Relaxed point defects in CuGaBPO6 (Cc)

Each is one defect in a periodic cell, named by the atoms that it adds and removes. Nearby atoms may have rearranged, and its site needn't be the most stable one. Unless it was free, the lattice is the bulk crystal's, which may come from another functional.

B in place of one Cu atom (B7Cu5Ga6O36P6, charge +1, atomic moments summing to 0.8 μB), loosely relaxed in r2SCAN:
60
Lattice="1.4902 -8.2428 4.7672 1.4902 8.2428 4.7672 -9.7614 0 4.7897" pbc="T T T"
B -0.399 -0.255 0.981
O -0.52 -1.629 1.414
O -0.866 0.759 1.702
Ga -0.435 2.242 2.734
O -1.888 -1.739 3.454
Cu -1.845 0.076 3.779
B 1.072 -5.427 3.913
O -1.514 1.886 4.148
O 1.245 -4.193 4.487
B -2.677 2.611 4.621
O -1.791 -4.338 4.715
O -2.284 4.019 4.911
Ga -1.685 -2.53 5.11
O -7.466 -2.301 5.562
O 0.076 -2.28 5.601
P 1.144 -3.332 5.79
O -3.237 1.948 5.795
P -6.312 -3.232 5.908
P -2.572 5.137 5.927
O -5.05 -2.383 5.97
Cu -3.048 0.092 5.981
O -1.301 5.986 6.058
O -2.8 -1.743 6.294
O 0.793 -4.281 6.919
B -3.913 -2.442 6.93
B -0.166 5.893 6.96
O -3.51 -3.869 7.123
O 0.321 4.488 7.106
O -7.158 4.289 7.203
O -6.567 -3.911 7.264
O -2.939 4.503 7.279
Ga -6.297 -5.722 7.413
Ga -2.856 2.667 7.438
O -1.028 2.377 7.63
O -8.391 2.134 7.736
O -4.561 -6.065 7.803
P 0.023 3.341 8.104
P -3.557 -4.97 8.201
O -4.273 -1.798 8.18
O 1.325 2.467 8.17
P -7.38 3.158 8.226
O -2.184 -5.623 8.278
Cu -4.058 0.033 8.382
O -6.07 2.397 8.378
O -7.654 -6.296 8.554
O -3.807 1.845 8.748
B -4.968 2.489 9.351
O -3.989 -4.371 9.545
O -7.841 3.785 9.56
O -4.638 3.92 9.602
Ga -3.93 -2.554 9.823
Ga -7.692 5.605 9.797
O -2.177 -2.166 10.223
O -5.338 1.799 10.585
O -7.28 -2.643 10.735
Cu -5.265 -0.033 10.754
O -5.069 -1.841 11.054
B -6.147 -2.574 11.702
O -6.558 -1.897 12.919
Cu -6.488 -0.014 13.358

B in place of one P atom (B7Cu6Ga6O36P5, charge -2), loosely relaxed in r2SCAN:
60
Lattice="1.4902 -8.2428 4.7672 1.4902 8.2428 4.7672 -9.7614 0 4.7897" pbc="T T T"
Cu -0.679 -0.016 1.223
O -0.491 -1.847 1.505
Ga -0.546 2.765 2.598
O -1.923 -1.816 3.441
Cu -1.743 0.026 3.602
O -3.872 2.431 3.575
O -1.591 1.869 3.875
B -2.712 2.497 4.53
B 1.023 -5.669 4.61
O -1.863 -4.362 4.8
O 1.415 -4.37 4.836
O -2.375 3.926 4.81
Ga -1.387 -2.571 5.119
O 0.321 -2.228 5.322
O -7.371 -2.237 5.389
O 0.639 -6.447 5.809
P -6.288 -3.216 5.821
B 1.27 -3.22 5.813
O -3.084 1.805 5.773
O -4.977 -2.433 5.912
P -2.581 5.041 5.853
Cu -2.904 -0.037 5.952
O -1.297 5.842 6.02
O -2.698 -1.855 6.254
B -3.829 -2.505 6.882
B -0.12 5.749 6.972
O 0.831 -3.735 7.132
O -3.505 -3.931 7.155
O -6.634 -3.839 7.176
O 0.209 4.317 7.165
O -2.991 4.38 7.182
O -7.14 4.326 7.266
Ga -2.783 2.569 7.428
Ga -6.577 -5.645 7.503
O -4.772 -6.005 7.83
O -1.03 2.224 7.817
O -8.527 2.254 7.831
O -4.218 -1.832 8.129
P -3.68 -5.021 8.227
Cu -4.083 -0.003 8.346
P -7.426 3.203 8.261
P 0.05 3.225 8.255
O -6.139 2.364 8.389
O 1.336 2.432 8.368
O -7.648 -6.462 8.689
O -3.866 1.811 8.679
B -5.008 2.48 9.333
O -4.626 3.905 9.54
O -4.031 -4.374 9.573
O -7.757 3.828 9.636
Ga -3.965 -2.551 9.817
Ga -7.686 5.662 9.784
O -2.164 -2.22 10.173
O -5.325 1.829 10.592
O -7.181 -2.567 10.668
Cu -5.211 -0.01 10.792
O -4.971 -1.813 11.115
B -6.221 -2.53 11.631
O -6.56 -1.838 12.922
Cu -6.417 -0.014 13.129

P in place of one O atom (B6Cu6Ga6O35P7, charge +1), loosely relaxed in r2SCAN:
60
Lattice="1.4902 -8.2428 4.7672 1.4902 8.2428 4.7672 -9.7614 0 4.7897" pbc="T T T"
Cu -0.669 -0.085 1.176
O -0.386 -1.878 1.555
Ga -0.371 2.385 2.592
O -1.804 -1.878 3.497
Cu -1.713 -0.054 3.62
O -1.591 1.779 3.818
B -2.765 2.381 4.358
B 0.958 -5.825 4.491
O -1.839 -4.483 4.76
O 1.322 -4.403 4.761
Ga -1.63 -2.694 5.132
O -7.377 -2.256 5.211
O 0.112 -2.352 5.605
O -3.142 1.842 5.646
O 0.607 -6.51 5.726
P -6.32 -3.183 5.777
P 1.232 -3.339 5.875
Cu -2.995 -0.019 5.898
O -5.07 -2.324 5.983
P -2.595 5.358 6.09
O -1.209 5.979 6.094
O -2.775 -1.852 6.265
B -3.925 -2.481 6.877
O -3.659 -3.988 7.009
B -0.016 5.738 7.003
O -6.797 -3.782 7.109
O 0.249 4.299 7.136
O 0.998 -4.023 7.239
O -7.16 4.277 7.18
Ga -2.768 2.58 7.312
O -2.833 4.432 7.286
Ga -6.596 -5.558 7.501
O -1.007 2.2 7.661
O -8.36 2.111 7.767
O -2.485 -6.007 8.118
P -3.617 -4.978 8.173
O -4.211 -1.845 8.174
P -7.36 3.164 8.242
P 0.052 3.166 8.168
Cu -4.06 0.013 8.325
O 1.34 2.364 8.288
O -4.953 -5.618 8.429
O -6.044 2.423 8.426
O -7.666 -6.475 8.634
O -3.788 1.83 8.618
P -1.308 -3.844 8.97
B -4.869 2.517 9.336
O -3.135 -4.07 9.438
O -7.835 3.793 9.559
O -4.481 3.923 9.562
Ga -7.679 5.611 9.784
Ga -3.771 -2.269 9.902
O -5.121 1.85 10.618
O -7.215 -2.571 10.675
O -2.194 -1.803 10.781
Cu -5.17 0.013 10.795
O -5.034 -1.818 11.1
B -6.145 -2.563 11.693
O -6.59 -1.899 12.908
Cu -6.404 -0.055 13.087

P in place of one O atom (B6Cu6Ga6O35P7, charge -1), loosely relaxed in r2SCAN:
60
Lattice="1.4902 -8.2428 4.7672 1.4902 8.2428 4.7672 -9.7614 0 4.7897" pbc="T T T"
Cu -0.724 -0.015 1.157
O -0.454 -1.836 1.479
Ga -0.332 2.359 2.689
O -1.926 -1.828 3.384
Cu -1.841 0.017 3.586
O -1.693 1.841 3.877
B 0.932 -5.772 4.542
B -2.792 2.53 4.495
O -1.886 -4.426 4.698
O 1.31 -4.351 4.779
O -2.435 3.959 4.784
Ga -1.702 -2.624 5.038
O -7.356 -2.331 5.287
O 0.029 -2.341 5.578
O 0.477 -6.432 5.729
O -3.205 1.861 5.746
P 1.158 -3.313 5.91
P -6.263 -3.156 5.938
Cu -3.008 0.027 5.932
P -2.549 5.038 5.875
O -1.242 5.826 5.944
O -5.092 -2.209 6.161
O -2.778 -1.791 6.253
B -0.092 5.753 6.897
B -3.88 -2.403 6.991
O -7.266 4.345 7.129
O 0.28 4.334 7.106
O 0.906 -4.019 7.237
O -3.568 -3.841 7.171
O -2.856 4.383 7.228
O -6.759 -3.774 7.263
Ga -2.774 2.552 7.396
Ga -6.623 -5.611 7.455
O -0.976 2.203 7.626
P -8.109 1.376 7.693
O -4.83 -5.935 7.804
P 0.057 3.201 8.129
P -3.741 -4.962 8.222
P -7.226 3.161 8.17
O -2.439 -5.746 8.297
O -4.103 -1.743 8.261
O 1.359 2.43 8.259
O -5.696 2.891 8.291
Cu -3.951 0.074 8.479
O -7.664 -6.427 8.698
O -3.659 1.862 8.831
B -4.789 2.625 9.394
O -7.756 3.785 9.509
O -4.086 -4.336 9.581
O -4.238 3.942 9.829
Ga -7.672 5.591 9.784
Ga -3.922 -2.541 9.906
O -2.156 -2.201 10.317
O -5.371 1.911 10.531
O -7.332 -2.462 10.742
Cu -5.304 0.061 10.727
O -5.087 -1.766 11.051
B -6.194 -2.506 11.696
O -6.55 -1.834 12.941
Cu -6.374 -0.002 13.141

P in place of one O atom (B6Cu6Ga6O35P7, charge -3), loosely relaxed in r2SCAN:
60
Lattice="1.4902 -8.2428 4.7672 1.4902 8.2428 4.7672 -9.7614 0 4.7897" pbc="T T T"
Cu -0.791 0.009 1.14
Ga -0.567 2.638 2.582
O -2.014 -1.849 3.336
Cu -1.833 -0.005 3.594
O -1.551 1.827 3.837
B 1.054 -5.709 4.531
B -2.721 2.453 4.503
O -1.689 -4.453 4.738
O -2.458 3.906 4.722
O 1.459 -4.287 4.854
Ga -1.728 -2.637 4.97
O 0.064 -2.219 5.305
O -3.052 1.763 5.646
O 0.536 -6.383 5.709
P 1.139 -3.15 5.846
O -3.729 5.806 5.771
O -7.571 -2.06 5.891
P -6.431 -3.08 6.048
O -5.079 -2.364 6.002
Cu -2.9 -0.034 6.017
P -2.59 4.793 5.982
O -1.333 5.698 5.954
O 0.889 6.416 6.159
O -2.759 -1.916 6.253
B -3.896 -2.541 6.936
B -0.188 5.707 6.852
O -7.257 4.405 7.039
O -3.577 -3.987 7.086
O 0.297 4.321 7.11
O 0.666 -3.785 7.163
O -2.71 4.016 7.249
O -6.56 -3.784 7.413
Ga -6.46 -5.63 7.529
O -8.55 2.308 7.545
O -0.822 2.095 7.741
Ga -2.846 1.995 7.815
O -4.723 -6.109 7.882
P -5.594 1.971 7.863
Cu -4.299 0.111 8.08
P -7.364 3.174 8.05
P 0.142 3.167 8.136
O -2.32 -5.825 8.19
P -3.643 -5.074 8.177
O -4.19 -1.901 8.176
O 1.556 2.539 8.213
O -7.81 6.467 8.202
O -7.515 -6.381 8.823
O -7.922 3.846 9.38
O -3.983 -4.424 9.52
B -4.698 2.7 9.519
O -3.325 2.629 9.566
O -5.142 4.206 9.655
Ga -3.915 -2.607 9.828
Ga -7.66 5.601 9.834
Cu -5.272 0.125 10.581
O -5.422 1.988 10.671
O -7.389 -2.289 10.852
O -5.096 -1.734 10.912
B -6.122 -2.43 11.677
Cu -6.202 0.054 13.18

P in place of one O atom (B6Cu6Ga6O35P7, charge -2, atomic moments summing to 0.7 μB), loosely relaxed in r2SCAN:
60
Lattice="1.4902 -8.2428 4.7672 1.4902 8.2428 4.7672 -9.7614 0 4.7897" pbc="T T T"
Cu -0.767 0.004 1.155
Ga -0.55 2.598 2.608
O -1.985 -1.822 3.361
Cu -1.816 0.013 3.611
O -1.556 1.837 3.888
B 0.997 -5.732 4.527
B -2.704 2.499 4.535
O -1.768 -4.433 4.734
O 1.409 -4.313 4.813
O -2.401 3.937 4.752
Ga -1.723 -2.621 5
O 0.064 -2.235 5.346
O 0.532 -6.396 5.733
O -3.051 1.816 5.714
P 1.149 -3.183 5.83
O -7.505 -2.127 5.762
P -2.559 4.924 5.93
O -1.269 5.765 5.95
P -6.378 -3.133 6.007
O -5.043 -2.378 6
Cu -2.97 -0.003 6.064
O 0.966 6.426 6.21
O -2.755 -1.87 6.278
B -3.888 -2.518 6.944
B -0.135 5.739 6.883
O -7.289 4.357 7.044
O -3.545 -3.958 7.128
O 0.319 4.347 7.129
O 0.741 -3.822 7.166
O -2.78 4.212 7.238
O -6.566 -3.809 7.379
Ga -6.476 -5.646 7.55
O -8.54 2.229 7.634
Ga -2.888 2.273 7.618
O -0.91 2.176 7.658
P -5.539 2.013 7.797
O -4.725 -6.063 7.921
Cu -4.83 -0.023 8.008
P -7.381 3.157 8.062
P 0.085 3.189 8.136
P -3.637 -5.042 8.223
O -4.22 -1.855 8.177
O 1.451 2.48 8.249
O -7.899 6.421 8.188
O -2.315 -5.797 8.263
O -7.587 -6.411 8.778
O -7.812 3.806 9.433
O -3.265 2.356 9.455
B -4.64 2.569 9.518
O -3.962 -4.374 9.562
O -4.945 4.09 9.653
Ga -3.892 -2.555 9.827
Ga -7.656 5.593 9.827
O -2.172 -2.3 10.391
Cu -5.236 0.072 10.682
O -5.33 1.923 10.675
O -7.351 -2.343 10.779
O -5.059 -1.77 10.981
B -6.143 -2.466 11.672
Cu -6.275 0.016 13.163

P in place of one Cu atom (B6Cu5Ga6O36P7, charge +1, atomic moments summing to 0.9 μB), loosely relaxed in r2SCAN:
60
Lattice="1.4902 -8.2428 4.7672 1.4902 8.2428 4.7672 -9.7614 0 4.7897" pbc="T T T"
P -1.348 -0.031 0.909
O -0.519 -1.601 1.471
Ga -0.457 2.505 2.735
Cu -2.034 0.026 3.272
O -2.029 -1.83 3.382
O -3.878 2.425 3.548
O -1.655 1.77 3.861
B 1.064 -5.835 4.518
B -2.767 2.471 4.519
O -1.94 -4.385 4.729
O -2.36 3.876 4.774
O 1.502 -4.505 4.87
Ga -1.697 -2.59 5.046
O 0.123 -2.401 5.296
O -7.384 -2.225 5.458
O 0.818 -6.674 5.83
P 1.209 -3.319 5.826
O -3.138 1.801 5.76
P -2.524 4.989 5.826
P -6.307 -3.216 5.893
O -1.156 5.68 5.935
O -5.027 -2.399 6.025
Cu -2.989 -0.018 5.963
O -2.751 -1.82 6.299
B -3.887 -2.49 6.968
B -0.106 5.754 6.962
O -6.705 -3.867 7.229
O -3.53 -3.911 7.193
O 0.792 -3.946 7.169
O -7.247 4.289 7.189
O -2.932 4.384 7.173
O 0.519 4.438 7.243
Ga -6.524 -5.685 7.443
Ga -2.763 2.568 7.402
O -0.923 2.343 7.55
O -4.782 -6.004 7.888
O -8.464 2.192 7.898
O -4.206 -1.806 8.214
P 0.096 3.263 8.193
P -3.687 -5.017 8.258
P -7.389 3.207 8.277
Cu -4.053 0.021 8.396
O -6.074 2.445 8.37
O 1.32 2.395 8.485
O -7.683 -6.521 8.577
O -3.804 1.836 8.7
B -4.951 2.501 9.34
O -3.985 -4.369 9.616
O -7.755 3.874 9.616
O -4.593 3.919 9.61
Ga -7.651 5.702 9.841
Ga -3.865 -2.551 9.87
O -2.062 -2.213 10.173
O -5.319 1.796 10.562
O -7.272 -2.503 10.724
Cu -5.226 -0.033 10.774
O -5.016 -1.843 11.102
B -6.151 -2.552 11.707
O -6.582 -1.902 12.937
Cu -6.661 -0.067 13.118

P in place of one Ga atom (B6Cu6Ga5O36P7, charge +2), loosely relaxed in r2SCAN:
60
Lattice="1.4902 -8.2428 4.7672 1.4902 8.2428 4.7672 -9.7614 0 4.7897" pbc="T T T"
Cu -0.588 -0.013 1.271
O -0.443 -1.829 1.586
P -0.421 2.554 2.553
O -1.908 -1.773 3.469
O -3.758 2.481 3.545
Cu -1.705 0.079 3.578
O -1.37 2.013 3.616
B 1.062 -5.659 4.408
B -2.74 2.692 4.53
O 1.372 -4.27 4.702
O -2.338 4.041 4.736
O -1.786 -4.395 4.906
Ga -1.738 -2.576 5.112
O -7.392 -2.271 5.461
O 0.039 -2.326 5.654
O -2.818 1.876 5.673
P -6.317 -3.284 5.821
P 1.202 -3.238 5.815
O 0.833 -6.341 5.937
O -4.993 -2.535 5.891
Cu -2.93 0.04 5.912
P -2.536 5.104 5.87
O -1.217 5.846 6.032
O -2.807 -1.767 6.316
B -3.926 -2.501 6.92
B -0.095 5.764 7.001
O 0.917 -4.146 7.149
O -6.644 -3.942 7.169
O -3.462 -3.902 7.172
O -7.292 4.28 7.196
O -2.934 4.39 7.163
O 0.273 4.332 7.268
Ga -6.419 -5.742 7.412
Ga -2.766 2.584 7.411
O -4.658 -6.043 7.837
O -8.701 2.283 7.772
O -1.02 2.239 7.889
P -3.617 -5.005 8.228
O -4.345 -1.857 8.153
O -7.966 6.406 8.208
Cu -4.195 -0.015 8.266
P -7.492 3.236 8.284
P 0.045 3.225 8.316
O -6.329 2.302 8.417
O -3.999 1.818 8.497
O 1.338 2.385 8.461
O -7.616 -6.391 8.661
B -5.049 2.45 9.281
O -4.756 3.878 9.476
O -3.941 -4.391 9.596
O -7.963 3.849 9.588
Ga -3.88 -2.555 9.802
Ga -7.668 5.666 9.873
O -2.117 -2.155 10.204
O -5.285 1.761 10.533
Cu -5.179 -0.064 10.74
O -7.303 -2.461 10.818
O -5.011 -1.88 11.069
B -6.114 -2.504 11.746
Cu -6.349 0.009 13.134

P in place of one Ga atom (B6Cu6Ga5O36P7, charge +1, atomic moments summing to 0.7 μB), loosely relaxed in r2SCAN:
60
Lattice="1.4902 -8.2428 4.7672 1.4902 8.2428 4.7672 -9.7614 0 4.7897" pbc="T T T"
Cu -0.553 -0.071 1.408
O -0.415 -1.985 1.662
P -0.436 2.598 2.547
O -2.004 -1.919 3.462
Cu -1.656 -0.001 3.54
O -3.781 2.465 3.548
O -1.37 2.164 3.655
B 1.042 -5.645 4.458
B -2.708 2.701 4.49
O 1.331 -4.215 4.667
O -2.426 4.085 4.7
O -1.706 -4.424 4.951
Ga -1.707 -2.59 5.116
O -7.384 -2.274 5.4
O 0.061 -2.266 5.668
O -2.786 1.897 5.66
P -6.312 -3.273 5.796
P 1.22 -3.195 5.8
O 0.781 -6.228 5.915
O -4.987 -2.523 5.887
Cu -2.863 0.042 5.869
P -2.551 5.111 5.862
O -1.21 5.813 5.988
O -2.786 -1.773 6.322
B -3.911 -2.498 6.913
B -0.121 5.663 7.004
O 0.986 -4.075 7.142
O -6.655 -3.921 7.146
O -3.465 -3.905 7.166
O 0.148 4.198 7.235
O -7.273 4.3 7.184
O -2.933 4.379 7.152
Ga -6.454 -5.722 7.418
Ga -2.75 2.572 7.4
O -8.696 2.3 7.727
O -4.683 -6.023 7.835
O -1.068 2.16 8.035
O -4.334 -1.855 8.15
P -3.622 -5.004 8.228
O -7.987 6.41 8.2
Cu -4.179 -0.014 8.257
P -7.492 3.24 8.256
O -6.315 2.316 8.387
O 1.347 2.359 8.446
P 0.028 3.161 8.356
O -3.995 1.815 8.494
O -7.607 -6.36 8.705
B -5.049 2.454 9.266
O -4.724 3.876 9.466
O -3.957 -4.375 9.589
O -7.95 3.833 9.57
Ga -3.877 -2.541 9.807
Ga -7.684 5.658 9.868
O -2.132 -2.119 10.252
O -5.302 1.779 10.527
O -7.259 -2.438 10.761
Cu -5.186 -0.044 10.754
O -4.989 -1.856 11.088
B -6.111 -2.485 11.738
Cu -6.362 0.02 13.212

P in place of one B atom (B5Cu6Ga6O36P7, charge +2), loosely relaxed in r2SCAN:
60
Lattice="1.4902 -8.2428 4.7672 1.4902 8.2428 4.7672 -9.7614 0 4.7897" pbc="T T T"
Cu -0.752 -0.009 1.216
O -0.496 -1.818 1.563
Ga -0.598 2.574 2.657
O -2.025 -1.862 3.411
Cu -1.852 -0.027 3.589
O -1.624 1.79 3.926
B -2.761 2.48 4.513
B 1.019 -5.75 4.564
O -1.741 -4.421 4.8
O 1.47 -4.356 4.804
O -2.359 3.886 4.797
Ga -1.63 -2.595 5.056
O 0.149 -2.26 5.383
O -7.413 -2.156 5.45
O -3.183 1.801 5.749
O 0.6 -6.418 5.776
P 1.234 -3.219 5.829
P -2.544 5.016 5.837
P -6.334 -3.066 5.939
Cu -2.984 -0.027 5.939
O -1.245 5.798 5.944
O -5.011 -2.366 5.994
O -2.724 -1.822 6.298
B -0.148 5.731 6.941
B -3.828 -2.483 6.956
O -3.505 -3.908 7.133
O 0.234 4.303 7.146
O -6.704 -3.83 7.195
O 0.895 -3.847 7.192
O -7.267 4.304 7.161
O -2.904 4.344 7.189
Ga -2.581 2.549 7.292
O -4.736 -6.014 7.708
Ga -6.501 -5.589 7.661
O -0.91 2.149 7.812
O -8.557 2.224 7.868
P -3.663 -5.026 8.18
O -4.209 -1.838 8.198
P 0.131 3.202 8.218
P -7.533 3.254 8.222
O -2.361 -5.797 8.286
O -6.149 2.408 8.302
O 1.464 2.466 8.294
Cu -3.995 -0.022 8.363
O -3.791 1.867 8.643
O -7.588 -6.463 8.759
P -4.985 2.551 9.304
O -4.095 -4.422 9.525
O -4.648 4.027 9.536
O -7.702 3.865 9.603
Ga -3.905 -2.618 9.847
Ga -7.716 5.712 9.847
O -2.146 -2.256 10.2
O -5.331 1.863 10.619
O -7.225 -2.418 10.706
Cu -5.187 -0.034 10.829
O -4.968 -1.848 11.106
B -6.144 -2.483 11.691
O -6.523 -1.846 12.939
Cu -6.363 -0.017 13.165

P in place of one B atom (B5Cu6Ga6O36P7, charge +1, atomic moments summing to 0.8 μB), loosely relaxed in r2SCAN:
60
Lattice="1.4902 -8.2428 4.7672 1.4902 8.2428 4.7672 -9.7614 0 4.7897" pbc="T T T"
Cu -0.751 0.037 1.211
O -0.459 -1.768 1.504
Ga -0.597 2.606 2.679
O -1.992 -1.823 3.362
Cu -1.838 0.004 3.596
O -3.852 2.398 3.581
O -1.605 1.812 3.957
B 1.031 -5.725 4.601
B -2.749 2.485 4.562
O -1.765 -4.397 4.723
O -2.366 3.908 4.788
O 1.493 -4.335 4.853
Ga -1.667 -2.576 5.017
O -7.343 -2.27 5.377
O 0.119 -2.257 5.363
O 0.537 -6.372 5.796
O -3.133 1.832 5.812
P -2.525 5.053 5.815
P -6.307 -3.265 5.852
P 1.211 -3.188 5.853
O -4.956 -2.577 5.89
O -1.208 5.818 5.895
Cu -2.978 -0.003 5.989
O -2.748 -1.816 6.269
B -3.853 -2.52 6.908
B -0.1 5.778 6.892
O -7.304 4.311 7.134
O 0.346 4.378 7.111
O -3.392 -3.91 7.18
O -6.693 -3.826 7.228
O 0.837 -3.812 7.209
O -2.868 4.428 7.185
Ga -2.57 2.63 7.358
Ga -6.518 -5.58 7.689
O -0.824 2.22 7.657
O -4.734 -5.979 7.754
O -8.566 2.23 7.822
O -4.289 -1.847 8.118
P -3.633 -5.021 8.215
O -6.162 2.402 8.225
P -7.512 3.239 8.195
P 0.185 3.253 8.151
O 1.517 2.523 8.287
Cu -4.585 0.003 8.493
O -3.55 1.933 8.755
O -7.567 -6.452 8.855
P -4.998 2.155 9.306
O -4.047 -4.389 9.553
O -7.749 3.84 9.572
O -4.729 3.789 9.591
Ga -3.895 -2.558 9.775
Ga -7.652 5.676 9.843
O -2.122 -2.219 10.154
O -7.27 -2.36 10.753
O -5.466 1.826 10.781
Cu -5.296 -0.055 10.861
O -4.974 -1.863 11.075
B -6.139 -2.485 11.695
O -6.478 -1.831 12.951
Cu -6.337 -0.008 13.224
